Relaxed surfaces of LiTaO3 (R-3c)

Miller indices refer to the conventional cell with roughly a = 5.2 Å, c = 13.7 Å. A slab's termination, or an adsorbate's site, needn't be the most stable one. Unless it was free, the lattice is the bulk crystal's, which may come from another functional.

A (01-15) slab (20 Li, 60 O and 20 Ta atoms), relaxed in r2SCAN with the first 36 atoms held:
100
Lattice="5.1811 0 0 0 17.5196 0 0 0 26.5831" pbc="T T F"
O 3.572 4.332 11.238
O 0.982 13.092 11.238
Ta 2.591 6.028 11.539
Ta 0 14.788 11.539
O 1.609 7.724 11.841
O 4.199 16.483 11.841
O 0.627 2.88 12.123
Li 2.591 2.88 12.123
Li 0 11.64 12.123
O 3.217 11.64 12.123
O 4.199 6.797 12.406
O 1.609 15.557 12.406
Ta 0 8.493 12.707
Ta 2.591 17.252 12.707
O 3.572 1.428 13.009
O 0.982 10.188 13.009
Li 0 5.345 13.292
O 1.964 5.345 13.292
Li 2.591 14.105 13.292
O 4.554 14.105 13.292
O 0.982 0.502 13.574
O 3.572 9.262 13.574
Ta 0 2.197 13.876
Ta 2.591 10.957 13.876
O 4.199 3.893 14.177
O 1.609 12.653 14.177
O 0.627 7.81 14.46
Li 2.591 7.81 14.46
Li 0 16.569 14.46
O 3.217 16.569 14.46
O 1.609 2.966 14.743
O 4.199 11.726 14.743
Ta 2.591 4.662 15.044
Ta 0 13.422 15.044
O 3.572 6.358 15.346
O 0.982 15.118 15.346
O 0.174 15.347 6.94
O 2.728 6.274 7.102
Li 1.053 13.787 7.256
O 3.317 2.11 7.518
Li 3.208 4.365 7.543
Li 5.17 2.31 7.833
O 3.815 9.106 8.008
O 0.979 0.546 8.081
Ta 2.682 7.612 8.282
Ta 0.026 16.471 8.318
O 4.735 4.309 8.615
O 1.973 12.973 8.558
O 0.919 8.093 8.717
O 3.423 16.9 8.724
Ta 2.674 1.316 9.019
Li 0.022 6.202 9.22
Ta 5.088 9.855 9.372
O 1.584 2.769 9.545
O 4.181 11.465 9.458
O 3.357 6.756 9.796
O 0.713 15.539 9.795
O 4.256 1.861 10.047
O 1.571 10.557 9.97
Ta 2.545 12.46 10.17
Li 2.61 15.881 10.235
Ta 5.158 3.647 10.293
O 3.575 14.081 10.618
O 1.007 5.321 10.656
O 2.013 0.348 10.938
O 4.422 9.177 10.947
Li 0.094 0.737 11.312
Li 2.521 9.574 11.416
Li 2.521 1.116 15.167
Li 0.094 9.953 15.271
O 4.422 1.513 15.636
O 2.013 10.342 15.646
O 1.007 5.369 15.927
O 3.575 14.128 15.965
Ta 5.158 7.043 16.29
Li 2.61 12.329 16.348
Ta 2.545 15.749 16.413
O 4.256 8.829 16.536
O 1.571 0.133 16.613
O 3.357 3.934 16.787
O 0.713 12.67 16.788
O 1.584 7.921 17.038
O 4.181 16.745 17.125
Ta 5.088 0.835 17.211
Li 0.022 4.488 17.363
Ta 2.674 9.374 17.564
O 0.919 2.597 17.866
O 3.423 11.31 17.859
O 4.735 6.381 17.968
O 1.973 15.236 18.025
Ta 2.682 3.078 18.301
Ta 0.026 11.739 18.265
O 0.979 10.144 18.503
O 3.815 1.584 18.576
Li 5.17 8.38 18.75
Li 3.208 6.325 19.04
O 3.317 8.58 19.065
Li 1.053 14.423 19.327
O 2.728 4.416 19.481
O 0.174 12.862 19.643

A (01-15) slab (10 Li, 30 O and 10 Ta atoms), relaxed in r2SCAN with the first 20 atoms held:
50
Lattice="5.1811 0 0 2.5906 8.7598 0 0 0 26.3005" pbc="T T F"
O 1.964 0.416 10.955
Li 5.181 0.416 10.955
O 3.572 4.332 11.238
Ta 2.591 6.028 11.539
O 6.79 7.724 11.841
Li 2.591 2.88 12.123
O 5.808 2.88 12.123
O 4.199 6.797 12.406
Ta 5.181 8.493 12.707
O 3.572 1.428 13.009
O 1.964 5.345 13.292
Li 5.181 5.345 13.292
O 0.982 0.502 13.574
Ta 5.181 2.197 13.876
O 4.199 3.893 14.177
Li 2.591 7.81 14.46
O 5.808 7.81 14.46
O 1.609 2.966 14.743
Ta 2.591 4.662 15.044
O 3.572 6.358 15.346
O 2.683 6.289 7.038
Li 3.226 4.495 7.427
O 3.321 1.933 7.46
Li 5.147 2.228 7.806
O 0.986 0.407 8.057
Ta 2.599 7.574 8.273
O 4.647 4.149 8.545
O 6.043 8.078 8.789
Ta 2.659 1.272 8.996
O 1.556 2.748 9.466
O 3.306 6.802 9.835
O 4.223 1.842 10.038
Ta 5.145 3.654 10.21
Li 5.206 7.05 10.213
O 6.171 5.337 10.672
Li 2.509 1.161 15.085
O 4.401 1.479 15.666
O 6.196 5.412 15.957
Ta 5.146 7.036 16.341
O 1.6 0.112 16.649
O 3.3 3.903 16.841
Ta 5.077 0.792 17.213
Li 5.17 4.41 17.248
O 6.811 7.907 17.165
O 0.866 2.53 17.894
O 4.626 6.258 17.916
Ta 2.652 2.945 18.303
O 3.777 1.457 18.58
Li 3.256 5.836 19.02
O 2.715 4.168 19.6

A (01-18) slab (14 Li, 42 O and 14 Ta atoms), relaxed in r2SCAN with the first 26 atoms held:
70
Lattice="5.1811 0 0 0 12.8054 0 0 0 25.7023" pbc="T T F"
Ta 0 2.438 11.253
Li 0 5.639 11.253
O 3.217 5.639 11.253
Ta 0 8.84 11.253
Li 0 12.042 11.253
O 1.964 12.042 11.253
O 0.982 4.05 11.859
O 4.199 10.452 11.859
O 3.572 3.035 12.245
O 1.609 9.438 12.245
O 0.627 1.446 12.851
Li 2.591 1.446 12.851
Ta 2.591 4.648 12.851
Li 2.591 7.849 12.851
O 4.554 7.849 12.851
Ta 2.591 11.05 12.851
O 1.609 6.26 13.457
O 3.572 12.663 13.457
O 4.199 5.246 13.844
O 0.982 11.648 13.844
Ta 0 0.455 14.45
Li 0 3.656 14.45
O 1.964 3.656 14.45
Ta 0 6.858 14.45
Li 0 10.059 14.45
O 3.217 10.059 14.45
O 5.13 3.733 6.807
O 0.051 10.135 6.807
Li 4.45 2.042 6.888
Li 0.731 8.445 6.888
O 3.329 1.216 8.022
O 1.853 7.619 8.022
Ta 0.012 4.615 8.364
Ta 5.169 11.017 8.364
O 4.168 6.157 8.479
O 1.013 12.559 8.479
O 1.736 4.986 8.997
O 3.445 11.388 8.997
Ta 2.627 0.45 9.473
Ta 2.554 6.852 9.473
O 4.472 3.493 9.682
O 0.709 9.896 9.682
O 1.615 1.954 10.216
Li 2.594 3.732 10.188
O 3.566 8.357 10.216
Li 2.587 10.135 10.188
O 4.21 0.848 10.643
O 0.971 7.25 10.643
O 4.21 2.045 15.059
O 0.971 8.447 15.059
O 1.615 0.939 15.486
Li 2.587 5.563 15.514
O 3.566 7.341 15.486
Li 2.594 11.966 15.514
O 0.709 5.802 16.02
O 4.472 12.205 16.02
Ta 2.627 2.443 16.229
Ta 2.554 8.846 16.229
O 3.445 4.31 16.705
O 1.736 10.712 16.705
O 1.013 3.139 17.224
O 4.168 9.541 17.224
Ta 5.169 4.681 17.338
Ta 0.012 11.083 17.338
O 3.329 1.677 17.681
O 1.853 8.079 17.681
Li 4.45 0.85 18.815
Li 0.731 7.253 18.815
O 0.051 5.563 18.896
O 5.13 11.965 18.896

A (01-12) slab (6 Li, 18 O and 6 Ta atoms), relaxed in r2SCAN with the first 14 atoms held:
30
Lattice="5.1811 0 0 0 5.455 0 0 0 26.1566" pbc="T T F"
O 0.627 0.401 11.202
Li 2.591 0.401 11.202
Li 0 3.128 11.202
O 1.964 3.128 11.202
O 4.199 2.195 12.624
O 3.572 4.923 12.624
Ta 0 0.534 13.078
Ta 2.591 3.262 13.078
O 1.609 1.6 13.532
O 0.982 4.328 13.532
Li 2.591 0.668 14.954
O 4.554 0.668 14.954
Li 0 3.395 14.954
O 3.217 3.395 14.954
O 3.321 2.97 7.494
Li 5.153 3.123 7.673
O 0.882 1.798 8.724
O 1.169 4.452 8.663
Ta 2.527 2.992 9.095
Ta 5.144 0.282 9.475
O 3.512 1.324 9.693
O 3.971 4.191 9.782
O 1.21 2.332 16.374
O 1.669 5.199 16.464
Ta 0.037 0.786 16.681
Ta 2.654 3.531 17.062
O 4.299 4.725 17.433
O 4.012 2.071 17.493
Li 0.028 3.4 18.483
O 1.86 3.553 18.663

A (02-21) slab (20 Li, 60 O and 20 Ta atoms), relaxed in r2SCAN with the first 36 atoms held:
100
Lattice="9.6013 0 0 2.7959 9.9779 0 0 0 25.9697" pbc="T T F"
O 0.682 0.829 11.307
Ta 9.601 2.69 11.324
O 8.92 4.552 11.342
O 2.08 5.818 11.307
Ta 10.999 7.679 11.324
O 10.318 9.541 11.342
Li 3.251 1.779 11.878
O 3.781 3.67 11.878
Li 4.649 6.768 11.878
O 5.179 8.659 11.878
Ta 6.502 0.868 12.431
O 8.052 2.105 12.414
O 6.35 4.621 12.449
Ta 7.9 5.857 12.431
O 9.45 7.094 12.414
O 7.748 9.61 12.449
O 1.02 3.055 12.985
Li 1.55 4.946 12.985
O 2.418 8.044 12.985
Li 2.948 9.935 12.985
O 5.482 2.174 13.52
Ta 4.801 4.036 13.538
O 6.88 7.163 13.52
Ta 6.199 9.024 13.538
O 2.721 0.908 13.556
O 4.119 5.897 13.556
O 7.184 0.027 14.092
Li 8.052 3.125 14.092
O 8.582 5.016 14.092
Li 9.45 8.114 14.092
Ta 1.701 2.214 14.645
O 3.251 3.45 14.627
Ta 3.099 7.203 14.645
O 4.649 8.439 14.627
O 9.753 0.977 14.663
O 11.151 5.966 14.663
O 8.991 3.227 7.222
O 10.384 8.191 7.183
Li 5.13 9.638 7.417
O 3.636 0.913 7.483
O 6.298 1.819 7.783
O 7.506 6.882 7.789
Li 0.913 2.336 8.178
Ta 7.615 3.003 8.323
Li 2.193 7.271 8.284
Ta 9.01 7.934 8.282
O 1.011 0.442 8.595
O 2.372 5.439 8.634
Ta 4.668 1.347 8.873
O 6.796 4.597 8.926
O 5.334 8.136 8.923
O 8.349 9.475 9.062
O 4.156 3.183 9.191
Ta 6.217 6.459 9.259
O 8.533 2.161 9.723
O 9.924 7.104 9.691
Li 8.529 0.241 9.859
Li 10.108 5.226 9.91
Ta 3.06 4.539 10.044
O 1.42 3.347 10.123
O 2.79 8.352 10.116
Ta 4.436 9.571 10.096
O 3.323 0.587 10.204
O 4.707 5.728 10.173
O 7.232 6.894 10.718
Li 7.316 9.035 10.747
O 5.818 1.65 10.769
Li 5.611 3.554 10.851
Li 5.511 1.502 15.229
O 5.794 4.358 15.217
Li 6.994 5.86 15.157
O 7.309 9.553 15.235
Ta 8.243 0.423 15.831
O 7.351 2.153 15.761
O 8.881 7.249 15.797
O 11.839 8.503 15.83
O 10.456 3.51 15.869
Ta 9.707 5.386 15.962
Li 2.749 4.578 16.091
Li 3.973 9.606 16.106
O 2.323 1.145 16.249
O 3.74 6.212 16.271
Ta 7.955 8.661 16.696
O 8.037 4.783 16.768
O 4.886 2.384 16.956
O 6.516 7.343 17.007
Ta 6.626 3.501 17.105
O 9.561 9.648 17.052
O 9.262 0.782 17.338
O 10.725 5.828 17.374
Ta 4.992 6.438 17.645
Ta 3.502 1.389 17.685
Li 2.26 7.302 17.668
Li 0.671 2.347 17.832
O 5.504 4.751 18.216
O 7.035 9.677 18.152
Li 7.743 0.822 18.523
O 7.315 2.584 18.474
O 3.964 7.399 18.732
O 2.433 2.268 18.8
